Relaxed point defects in Cd5I8 (P2/m)

Each is one defect in a periodic cell, named by the atoms that it adds and removes. Nearby atoms may have rearranged, and its site needn't be the most stable one. Unless it was free, the lattice is the bulk crystal's, which may come from another functional.

One Cd vacancy (Cd29I48), relaxed in r2SCAN+rVV10:
77
Lattice="1.0412 0 -13.608 -1.5619 12.6829 20.412 16.009 0 13.1464" pbc="T T T"
I 6.395 0 -8.632
Cd 9.176 0 -6.742
I 2.052 0 -5.974
I 2.389 2.109 -2.226
I 6.16 0 -2.128
I 6.186 4.225 -2.124
I 9.901 2.116 -1.817
I 13.544 0 -1.58
Cd 1.231 0 -0.489
Cd 4.86 2.13 -0.487
Cd 1.225 4.244 -0.544
Cd 8.539 0 -0.238
Cd 12.235 2.111 0.081
Cd 15.918 0 0.24
I 3.652 0 1.234
I 3.637 4.335 1.191
I 7.229 2.113 1.399
I 10.923 0 1.706
I 14.677 2.122 1.894
I 1.472 2.216 4.04
I 1.882 6.37 4.497
I 5.763 4.277 4.578
I 5.665 8.459 4.68
I 9.404 2.026 5.022
I 9.353 6.293 4.99
I 13.003 4.222 5.204
I 13.351 0 5.321
Cd 3.855 2.346 5.493
Cd 0.602 4.133 6.052
Cd 4.344 6.292 6.281
Cd 0.704 8.44 6.26
Cd 8.022 8.432 6.573
Cd 8.064 4.145 6.652
Cd 11.797 2.134 6.863
Cd 11.719 6.346 6.882
Cd 15.428 4.325 7.005
Cd 15.382 0 7.393
I 3.111 3.907 7.769
I 3.117 8.348 7.995
I 6.765 2.115 8.238
I 6.691 6.299 8.177
I 10.624 0 8.529
I 10.457 4.226 8.509
I 14.216 6.37 8.719
I 14.273 2.225 8.81
I 0.952 10.468 10.844
I 1.361 6.313 11.301
I 5.243 8.407 11.382
I 8.832 6.391 11.794
I 8.884 10.657 11.826
I 12.469 4.247 12.019
I 12.482 8.461 12.008
Cd 3.334 10.337 12.297
Cd 0.081 8.55 12.856
Cd 3.824 6.392 13.085
Cd 7.501 4.252 13.377
Cd 7.543 8.539 13.456
Cd 11.198 6.338 13.686
Cd 11.277 10.55 13.667
Cd 14.876 4.2 13.8
Cd 14.907 8.359 13.809
I 2.591 8.776 14.573
I 6.17 6.384 14.981
I 6.245 10.569 15.042
I 9.851 4.236 15.294
I 9.936 8.457 15.313
I 13.695 6.314 15.523
I 13.752 10.459 15.614
I 0.827 10.574 18.186
I 8.339 10.567 18.595
I 11.948 8.437 18.823
Cd 3.298 10.554 19.925
Cd 10.674 10.573 20.493
Cd 14.355 8.484 20.604
I 5.667 10.571 21.811
I 9.331 8.447 22.098
I 13.116 10.561 22.306
